Relaxed surfaces of In3GaO6 (R-3)

Miller indices refer to the conventional cell with roughly a = 9.1 Å, c = 10.8 Å. A slab's termination, or an adsorbate's site, needn't be the most stable one. Unless it was free, the lattice is the bulk crystal's, which may come from another functional.

A (21-31) slab (8 Ga, 24 In and 48 O atoms), relaxed in r2SCAN with the first 32 atoms held:
80
Lattice="6.2509 0 0 -0.4313 13.8415 0 0 0 25.4771" pbc="T T F"
In 3.297 5.043 10.748
In 1.217 7.618 10.769
Ga 2.982 1.245 10.913
In 4.315 8.713 11.057
In 2.235 11.288 11.078
In 5.346 13.502 11.231
O 0.096 11.535 11.323
O 3.117 13.211 11.349
O 1.099 1.057 11.582
O 1.593 5.77 11.835
O 2.268 9.158 11.805
O 5.648 7.304 11.981
Ga 5.963 5.377 12.323
O 0.027 3.45 12.666
O 3.408 1.596 12.842
O 4.082 4.985 12.811
O 4.577 9.698 13.064
O 2.128 11.385 13.298
O 5.149 13.061 13.323
In -0.101 11.094 13.416
In 1.36 2.042 13.589
In 3.01 13.308 13.569
Ga 2.694 9.51 13.734
In 4.459 3.136 13.878
In 2.379 5.712 13.899
O 0.239 5.959 14.144
In 5.49 7.925 14.051
O 3.261 7.635 14.169
O 0.812 9.322 14.403
O 2.412 3.582 14.625
O 1.737 0.193 14.656
O 5.792 1.728 14.801
O 4.003 2.162 7.137
O 3.005 12.563 7.294
O 4.81 7.01 7.492
O 2.284 8.664 7.5
O 5.355 10.271 7.627
In 0.119 8.414 7.784
In 3.258 10.5 7.88
In 4.463 0.501 8.197
In 2.545 3.057 8.232
Ga 3.009 6.946 8.181
In 1.21 13.021 8.194
O 0.499 3.425 8.405
In 5.663 5.226 8.385
O 3.438 5.007 8.454
O 1.075 6.622 8.612
O 5.531 12.973 8.919
O 2.445 0.844 9.056
O 1.431 11.134 9.055
Ga 5.815 10.848 9.488
O -0.131 8.955 9.854
O 3.961 10.578 9.953
O 3.262 7.193 10.052
O 4.877 1.412 10.206
O 2.452 3.115 10.436
O 5.432 4.807 10.47
In 0.21 2.851 10.551
Ga 5.699 13.666 15.222
O -0.213 11.743 15.504
O 3.14 9.918 15.588
O 3.841 13.284 15.611
O 4.666 4.121 16.003
O 5.156 7.57 16.118
O 2.281 5.767 16.159
In 3.078 7.739 16.329
Ga 2.749 3.781 16.49
In 0.038 5.501 16.543
In 1.184 10.494 16.535
In 4.235 11.335 16.665
In 2.537 0.182 16.759
In 5.643 2.294 16.87
O 0.423 0.438 17.015
O 3.498 2.045 17.102
O 0.976 3.643 17.139
O 1.607 8.619 17.436
O 2.369 12.012 17.441
O 5.573 9.998 17.647
Ga -0.189 8.186 17.733
O 5.983 6.505 18.343

A (21-34) slab (12 Ga, 36 In and 72 O atoms), relaxed in r2SCAN:
120
Lattice="6.2509 0 0 0.2875 19.9009 0 0 0 25.0614" pbc="T T F"
O 4.201 9.791 7.186
O 5.618 12.009 7.251
O 1.407 19.385 7.35
In 4.485 2.782 7.473
O 6.01 4.219 7.486
O 2.523 2.162 7.554
In 0.449 6.164 7.593
O 2.478 6.525 7.573
In 3.507 11.795 7.614
O 6.211 15.996 7.617
Ga 6.005 10.224 7.725
O 3.565 13.858 7.7
Ga 2.858 0.082 7.831
O 4.676 0.749 7.804
O 0.367 8.305 7.798
In 2.585 8.66 7.886
O 3.586 18.103 7.851
O 1.694 10.617 7.984
In 5.774 13.994 7.989
In 1.584 17.318 8.029
In 0.024 0.206 9.025
In 4.708 16.826 9.028
O 4.019 3.874 9.283
O 5.44 6.168 9.305
O 1.108 13.441 9.339
In 3.282 5.882 9.468
O 2.6 16.055 9.455
O 2.195 0.432 9.63
Ga 5.882 4.233 9.623
O 5.839 10.21 9.645
Ga 2.987 14.148 9.561
O 6.463 18.018 9.555
In 2.27 2.616 9.667
O 3.425 8.082 9.725
O 0.122 2.359 9.77
O 3.418 12.115 9.775
O 1.5 4.735 9.912
O 4.887 14.751 9.872
In 5.637 8.146 10.035
In 1.382 11.416 10.104
O 5.296 0.142 11.081
O 4.258 17.705 11.052
In 4.475 10.986 11.2
In 6.447 14.256 11.224
O 0.976 7.591 11.307
In 3.467 19.723 11.37
O 3.241 2.14 11.543
O 2.402 10.163 11.511
O 2.418 14.317 11.508
Ga 6.124 18.137 11.468
O 5.696 4.28 11.572
Ga 2.847 8.237 11.646
O 6.289 12.108 11.62
In 2.559 16.534 11.63
O 3.268 6.241 11.661
In 5.455 2.128 11.794
O 4.744 8.865 11.909
O 0.409 16.28 11.895
O 1.75 18.577 11.949
In 1.212 5.489 11.997
In 4.32 5.016 13.064
O 4.069 11.829 13.112
O 0.788 1.639 13.152
O 5.411 14.126 13.166
In 6.328 8.377 13.267
Ga 2.685 2.268 13.415
O 2.264 4.264 13.4
In 3.26 13.872 13.431
O 5.782 18.297 13.442
O 6.087 6.224 13.49
O 2.291 8.365 13.518
O 3.13 0.342 13.55
Ga 5.946 12.268 13.593
O 3.401 16.088 13.553
In 2.353 10.682 13.692
O 4.556 2.913 13.754
In 5.623 16.15 13.838
In 1.345 19.42 13.861
O 0.236 10.362 13.981
O 1.562 12.7 14.009
In 6.146 2.358 15.027
In 4.437 18.989 14.957
O 4.032 5.77 15.149
O 0.933 15.655 15.19
O 2.107 2.422 15.336
O 5.41 8.146 15.291
O 2.401 18.291 15.286
O 5.944 0.294 15.416
Ga 5.901 6.272 15.439
In 3.262 7.889 15.394
O 3.337 10.073 15.431
O 5.607 12.387 15.506
Ga 2.832 16.258 15.5
In 2.25 4.623 15.593
O 3.22 14.351 15.607
O 4.712 16.964 15.722
O 0.092 4.337 15.756
O 1.514 6.63 15.779
In 5.508 10.298 16.036
In 1.111 13.579 16.034
In 4.236 13.088 17.033
In 6.296 16.412 17.072
O 4.126 19.788 17.078
In 2.947 1.845 17.175
Ga 2.674 10.422 17.23
O 2.234 12.303 17.21
Ga 5.778 0.281 17.337
O 5.165 2.2 17.264
O 0.856 9.756 17.258
O 5.859 14.41 17.444
O 2.255 16.548 17.361
In 2.312 18.61 17.448
O 3.054 3.98 17.488
In 5.083 4.34 17.468
O 3.009 8.343 17.507
O 5.773 6.286 17.575
In 1.047 7.723 17.589
O 4.412 11.021 17.711
O 6.452 18.397 17.81
O 1.332 0.714 17.876

A (11-23) slab (8 Ga, 24 In and 48 O atoms), relaxed in r2SCAN with the first 31 atoms held:
80
Lattice="6.2509 0 0 0.1438 14.1047 0 0 0 25.2116" pbc="T T F"
O 5.792 3.269 10.654
O 5.58 13.213 10.893
O 3.405 1.085 11.016
In 1.36 4.485 10.951
O 4.226 10.908 11.115
In 3.441 12.971 11.144
In 5.633 1.207 11.304
Ga 6.107 11.401 11.5
In 0.186 7.49 11.696
In 2.522 9.831 11.857
O 1.737 11.895 11.886
In 4.459 4.212 12.049
O 2.415 7.612 11.985
O 0.383 9.589 12.107
O 6.278 5.429 12.346
O 2.412 3.471 12.506
O 0.956 0.875 12.706
Ga 2.838 1.547 12.884
O 4.72 2.219 13.063
O 3.408 13.728 13.263
O 5.792 11.771 13.422
O 5.436 7.61 13.661
In 1.36 12.987 13.719
O 3.405 9.587 13.784
O 4.082 5.305 13.883
In 3.297 7.369 13.912
In 5.633 9.709 14.072
Ga 5.963 5.798 14.268
In 0.042 1.887 14.464
In 2.379 4.228 14.625
O 1.593 6.292 14.654
O 1.342 12.09 7.268
Ga 3.101 12.454 7.796
O 4.538 13.526 7.777
O 6.124 8.708 7.944
O 3.472 10.643 7.855
O 5.597 4.715 8.078
In 1.451 10.053 8.212
O 4.157 2.537 8.331
O 3.531 6.611 8.294
In 3.474 4.537 8.459
In 5.725 6.759 8.546
Ga 5.994 2.978 8.749
In 6.356 13.114 8.693
O 1.693 3.444 9.019
O 0.362 1.179 9.129
In 2.593 1.369 9.087
In 4.656 9.71 9.27
O 2.349 13.354 9.359
O 0.114 11.039 9.573
O 2.521 9.033 9.794
O 1.071 6.434 9.967
Ga 2.946 7.15 10.077
O 4.846 7.789 10.342
O 3.383 5.206 10.58
O 2.229 1.975 14.735
In 4.46 12.69 14.789
O 0.202 3.97 14.904
O 6.24 13.961 15.108
O 2.426 12.016 15.244
O 0.971 9.345 15.47
Ga 2.853 10.058 15.632
O 4.754 10.766 15.834
O 3.317 8.185 15.927
O 5.66 6.064 16.475
In 3.088 1.606 16.606
O 3.195 3.738 16.565
In 5.215 4.062 16.625
In 1.301 7.401 16.648
O 5.339 1.959 16.677
O 4.156 13.76 16.81
Ga 5.956 0.06 17.006
In 0.142 10.424 17.185
In 2.374 12.626 17.343
O 1.505 0.559 17.481
O 2.327 10.555 17.484
In 4.327 7.433 17.576
O 0.257 12.461 17.714
O 6.042 8.484 17.889
O 2.571 6.647 18.103

A (12-32) slab (10 Ga, 30 In and 60 O atoms), relaxed in r2SCAN:
100
Lattice="8.7378 0 0 -0.2057 10.9076 0 0 0 26.8743" pbc="T T F"
O 5.437 6.725 7.524
O 0.091 3.945 7.604
O 7.975 9.552 7.687
O 5.141 1.282 7.79
In 1.092 5.657 7.803
In 6.9 0.281 7.917
O 2.32 0.801 7.963
O 2.774 6.574 8.067
In 6.698 7.989 8.362
In 1.389 2.521 8.456
Ga 4.406 5.565 8.467
Ga 3.743 10.82 8.472
O 5.67 4.194 8.609
O 2.687 9.32 8.704
O 5.417 9.727 8.753
O 3.02 3.828 8.871
O 8.271 6.477 8.911
In 0.83 10.273 8.95
O 8.429 1.175 8.966
In 7.547 4.386 9.429
In 4.854 2.581 9.613
In 2.652 7.714 10.019
O 4.302 0.568 10.254
O 0.624 3.348 10.331
O 4.022 5.953 10.316
O 0.673 8.716 10.423
O 6.651 8.044 10.55
O 6.759 2.76 10.721
Ga 8.403 1.681 10.945
In 2.427 4.427 10.909
Ga 8.365 7.122 10.852
In 5.494 9.885 10.904
O 1.294 0.572 11.024
O 1.379 6.27 11.125
O 7.25 5.541 11.257
O 7.451 0.005 11.5
O 3.809 2.921 11.524
O 3.975 8.453 11.514
In 5.409 6.714 11.702
In 3.166 0.846 12.013
In 0.301 9.815 12.258
In 6.945 3.912 12.641
O 8.49 7.739 12.754
O 8.311 2.187 12.865
O 4.761 10.619 12.861
O 5.114 5.058 13.037
O 2.249 4.436 13.104
O 2.174 10.068 13.258
Ga 3.958 3.492 13.437
In 1.19 6.27 13.375
Ga 3.855 8.946 13.437
In 6.725 0.714 13.499
O 5.535 7.824 13.616
O 2.801 1.926 13.837
O 5.666 2.548 13.77
O 8.342 4.797 14.009
O 2.949 7.272 14.013
O 7.957 10.152 14.12
In 0.97 3.072 14.233
In 7.408 8.077 14.616
In 4.749 6.139 14.862
In 2.506 0.271 15.172
O 4.106 4.063 15.35
O 0.464 6.979 15.374
O 3.734 9.438 15.361
O 0.665 1.443 15.618
O 6.536 0.714 15.749
Ga 8.25 5.303 15.93
O 6.621 6.412 15.85
In 5.488 2.557 15.966
In 2.215 8.007 15.97
Ga 8.083 10.77 16.023
O 1.156 4.224 16.154
O 1.059 9.848 16.324
O 7.291 3.636 16.543
O 7.037 9.176 16.451
O 3.893 1.031 16.559
O 3.613 6.416 16.621
In 5.057 10.177 16.855
In 3.061 4.403 17.261
In 0.368 2.598 17.446
O 8.223 5.809 17.908
In 6.879 7.619 17.924
O 8.382 0.507 17.963
O 4.895 3.156 18.004
O 2.293 8.165 18.121
O 5.022 8.572 18.17
O 2.246 2.79 18.265
Ga 3.509 1.42 18.408
In 6.526 4.463 18.419
Ga 3.966 7.072 18.402
In 1.012 9.903 18.513
O 5.141 0.41 18.808
O 5.595 6.183 18.912
In 1.015 6.704 18.957
In 6.823 1.327 19.071
O 2.774 5.702 19.085
O 8.473 8.34 19.188
O 7.824 3.039 19.271
O 2.478 0.259 19.351

A (21-31) slab (16 Ga, 48 In and 96 O atoms), relaxed in r2SCAN:
160
Lattice="12.5018 0 0 -0.4313 13.8415 0 0 0 25.6226" pbc="T T F"
O 6.31 11.277 6.99
O 3.494 13.079 7.439
O -0.193 11.71 7.503
O 10.105 13.367 7.646
Ga 11.891 13.436 7.588
O 9.42 9.772 7.705
O 3.03 9.851 7.657
In 4.506 11.376 7.876
O 4.962 4.353 8.044
O 11.191 4.396 8.042
O 2.418 5.976 8.044
O 8.657 5.963 8.034
O 5.435 7.583 8.138
O 11.718 7.564 8.19
O 0.733 0.956 8.276
In 6.507 5.787 8.343
In 7.468 10.39 8.345
In 0.283 5.78 8.356
In 9.615 7.806 8.42
In 3.33 7.878 8.392
In 1.267 10.53 8.586
Ga 3.157 4.286 8.712
Ga 9.394 4.3 8.737
In 10.449 11.297 8.669
In 2.881 0.242 8.792
In 8.944 0.311 8.755
O 6.911 0.784 8.874
O 9.849 2.302 8.945
In 5.835 2.594 8.884
In 12.059 2.673 8.901
O 3.612 2.277 8.95
O 1.232 3.947 9.191
O 7.484 3.959 9.208
O 8.504 11.984 9.426
O 1.563 8.563 9.53
O 7.81 8.555 9.482
O 5.56 10.205 9.536
O 11.883 10.096 9.685
O 1.798 12.181 9.68
Ga 5.925 8.297 9.929
Ga 12.204 8.198 10.009
O 0.045 6.28 10.443
O 6.331 6.336 10.404
O 10.314 7.808 10.522
O 4.072 7.864 10.461
O 3.426 4.504 10.589
O 9.707 4.491 10.627
O 10.875 12.561 10.607
O 4.467 12.712 10.768
O 8.859 0.423 10.918
O 2.422 0.543 10.912
O 11.888 2.028 10.913
In 6.543 0.168 10.951
O 5.569 2.159 10.956
In 0.335 0.065 11.127
In 9.707 2.332 11.224
In 3.429 2.371 11.211
In 7.639 4.94 11.318
Ga 8.956 12.359 11.335
In 1.379 4.951 11.368
Ga 2.656 12.362 11.382
In 4.511 6.063 11.541
In 8.589 8.597 11.543
In 2.362 8.576 11.575
In 5.404 10.872 11.565
In 10.745 6.053 11.694
O 6.473 8.914 11.762
O 3.208 10.517 11.815
O 9.535 10.508 11.821
In 11.756 10.736 11.751
O 0.229 8.771 11.879
O 7.042 12.237 11.937
O 0.743 12.19 12.172
O 2.476 6.465 12.329
O 1.743 3.093 12.351
O 7.991 3.071 12.353
O 8.665 6.475 12.374
O 5.811 4.596 12.476
O 12.042 4.584 12.55
Ga 6.094 2.695 12.792
Ga 12.371 2.682 12.831
O 0.152 0.781 13.146
O 6.423 0.794 13.073
O 9.369 12.744 13.248
O 4.22 2.284 13.272
O 10.475 2.306 13.269
O 3.056 12.754 13.294
O 4.789 7.029 13.45
O 10.992 6.981 13.686
O 5.303 10.448 13.744
O 2.324 8.702 13.807
O 8.499 8.711 13.802
In 6.278 8.483 13.872
O 11.561 10.305 13.861
In 7.289 13.165 13.928
In 3.17 10.642 14.048
In 0.128 8.346 14.057
In 9.445 10.622 14.08
In 1.021 13.155 14.081
Ga 2.876 6.857 14.241
In 4.584 0.426 14.254
In 10.826 0.438 14.304
Ga 9.078 6.859 14.287
In 2.535 3.006 14.412
In 8.758 3.045 14.398
In 5.628 5.312 14.496
O 0.394 3.218 14.667
O 6.577 3.349 14.709
O 3.541 4.834 14.71
O 9.606 4.954 14.704
In 11.922 5.209 14.671
O 1.065 6.507 14.854
O 2.537 0.874 15.034
O 8.758 0.887 14.996
O 7.158 6.657 15.015
O 7.72 11.411 15.101
O 1.46 11.354 15.162
O 5.487 12.938 15.179
O 11.702 12.883 15.218
Ga 5.83 11.02 15.614
Ga 12.109 10.921 15.694
O 3.734 7.038 15.943
O 6.151 9.123 15.938
O -0.028 9.013 16.087
O 3.969 10.655 16.092
O 10.224 10.663 16.141
O 9.53 7.235 16.197
O 4.731 1.43 16.431
O 10.981 1.418 16.415
In 6.406 2.704 16.722
In 0.128 2.783 16.738
O 2.352 3.1 16.672
O 8.616 3.075 16.678
O 11.554 4.593 16.749
In 3.082 5.135 16.83
Ga 2.806 1.091 16.911
Ga 9.071 1.077 16.885
In 9.521 5.066 16.868
In 7.584 7.922 16.953
In 4.265 8.689 17.037
In 2.202 11.34 17.23
In 8.419 11.413 17.203
O 5.23 4.421 17.346
In 10.566 8.829 17.277
In 5.249 13.439 17.266
In 11.527 13.432 17.28
O 6.316 11.655 17.433
O 0.097 11.636 17.484
O 1.002 1.025 17.579
O 7.274 0.981 17.581
O 3.114 13.243 17.579
O 9.377 13.256 17.588
In 1.026 7.843 17.746
O 8.614 9.447 17.918
Ga 6.143 5.783 18.035
O 7.929 5.852 17.977
O 2.502 9.368 17.965
O 5.725 7.509 18.12
O 2.038 6.14 18.184
O 11.724 7.941 18.633
